Relaxed surfaces of SiAl3 (Pm-3m)

Miller indices refer to the conventional cell with roughly a = 4.0 Å. A slab's termination, or an adsorbate's site, needn't be the most stable one. Unless it was free, the lattice is the bulk crystal's, which may come from another functional.

A (111) slab (21 Al and 7 Si atoms), relaxed in PBEsol:
28
Lattice="5.6069 0 0 2.8034 4.8557 0 0 0 27.654" pbc="T T F"
Al 4.212 2.432 6.962
Al 7.002 2.432 6.962
Al 5.607 4.848 6.962
Si 0 0 7.128
Al 1.414 0.816 9.288
Al 4.193 0.816 9.288
Al 2.803 3.223 9.288
Si 5.607 3.237 9.342
Si 2.803 1.619 11.577
Al 5.607 1.612 11.55
Al 4.2 4.05 11.55
Al 7.014 4.05 11.55
Si 0 0 13.827
Al 2.803 0 13.827
Al 1.402 2.428 13.827
Al 4.205 2.428 13.827
Al 1.396 0.806 16.104
Al 4.211 0.806 16.104
Al 2.803 3.244 16.104
Si 5.607 3.237 16.077
Si 2.803 1.619 18.312
Al 5.607 1.632 18.366
Al 4.217 4.039 18.366
Al 6.997 4.039 18.366
Si 0 0 20.526
Al 2.803 0.008 20.692
Al 1.408 2.424 20.692
Al 4.198 2.424 20.692

A (110) slab (36 Al and 12 Si atoms), relaxed in PBEsol:
48
Lattice="6.867 0 0 2.289 6.4743 0 0 0 30.7406" pbc="T T F"
Si 0.156 0.11 7.25
Al 2.312 1.635 7.341
Al 4.668 0.61 8.178
Al 2.131 4.198 8.178
Al 6.808 2.507 8.405
Al 4.633 5.583 8.405
Al 4.405 3.115 9.435
Si 6.898 4.877 9.79
Al 0.02 0.014 9.869
Si 2.231 1.578 9.962
Al 4.552 0.827 11.099
Al 2.297 4.016 11.099
Al 6.787 2.454 11.155
Al 4.575 5.581 11.155
Al 6.906 4.883 12.545
Si 0.018 0.013 12.646
Al 2.281 1.613 12.61
Si 4.586 3.243 12.574
Al 4.593 0.822 13.954
Al 6.875 2.454 13.976
Al 2.306 4.057 13.954
Al 4.605 5.664 13.976
Al 0.03 0.021 15.37
Si 2.32 1.641 15.37
Al 4.583 3.241 15.37
Si 6.9 4.879 15.37
Al 4.593 0.822 16.787
Al 6.875 2.454 16.764
Al 2.306 4.057 16.787
Al 4.605 5.664 16.764
Si 0.018 0.013 18.095
Al 2.281 1.613 18.131
Si 4.586 3.243 18.166
Al 6.906 4.883 18.196
Al 4.552 0.827 19.641
Al 6.787 2.454 19.585
Al 2.297 4.016 19.641
Al 4.575 5.581 19.585
Si 2.231 1.578 20.779
Al 0.02 0.014 20.872
Si 6.898 4.877 20.951
Al 4.405 3.115 21.306
Al 6.808 2.507 22.336
Al 4.633 5.583 22.336
Al 4.668 0.61 22.563
Al 2.131 4.198 22.563
Al 2.312 1.635 23.399
Si 0.156 0.11 23.491

A (100) slab (12 Al and 4 Si atoms), relaxed in PBEsol with the first 8 atoms held:
16
Lattice="3.9647 0 0 0 3.9647 0 0 0 27.7963" pbc="T T F"
Si 0 0 10.925
Al 1.982 1.982 10.925
Al 1.982 0 12.907
Al 0 1.982 12.907
Si 0 0 14.889
Al 1.982 1.982 14.889
Al 1.982 0 16.872
Al 0 1.982 16.872
Al 1.982 1.982 6.89
Si 0 0 7.106
Al 1.982 0 8.967
Al 0 1.982 8.967
Si 0 0 18.796
Al 1.982 1.982 18.849
Al 1.982 0 20.844
Al 0 1.982 20.844

A (211) slab (42 Al and 14 Si atoms), relaxed in PBEsol:
56
Lattice="5.6069 0 0 0 13.734 0 0 0 25.25" pbc="T T F"
Al 1.416 0.14 7.121
Al 4.191 0.14 7.121
Al 2.803 2.422 7.786
Al 2.803 9.08 7.851
Si 0 2.292 7.972
Si 0 9.309 7.963
Al 1.376 4.665 8.518
Al 4.231 4.665 8.518
Al 1.425 11.469 8.481
Al 4.182 11.469 8.481
Al 0 6.973 9.148
Si 2.803 6.875 9.343
Si 2.803 0.109 9.545
Al 0 13.699 9.513
Al 1.405 2.34 10.242
Al 4.202 2.34 10.242
Al 1.4 9.248 10.25
Al 4.206 9.248 10.25
Al 2.803 4.622 10.939
Si 0 4.645 10.979
Al 2.803 11.511 11.014
Si 0 11.47 11.104
Al 1.399 6.901 11.716
Al 4.208 6.901 11.716
Al 1.403 0.008 11.899
Al 4.204 0.008 11.899
Al 0 2.289 12.625
Si 2.803 2.289 12.625
Al 0 9.156 12.625
Si 2.803 9.156 12.625
Al 1.403 4.57 13.351
Al 4.204 4.57 13.351
Al 1.399 11.411 13.534
Al 4.208 11.411 13.534
Si 0 6.842 14.146
Al 2.803 6.801 14.236
Si 0 13.667 14.271
Al 2.803 13.69 14.311
Al 1.405 2.238 15.008
Al 4.202 2.238 15.008
Al 1.4 9.064 15
Al 4.206 9.064 15
Si 2.803 4.469 15.705
Al 0 4.613 15.737
Si 2.803 11.437 15.907
Al 0 11.339 16.102
Al 1.376 13.647 16.732
Al 4.231 13.647 16.732
Al 1.425 6.843 16.769
Al 4.182 6.843 16.769
Si 0 2.286 17.278
Si 0 9.003 17.287
Al 2.803 9.232 17.399
Al 2.803 2.156 17.464
Al 1.416 4.438 18.129
Al 4.191 4.438 18.129
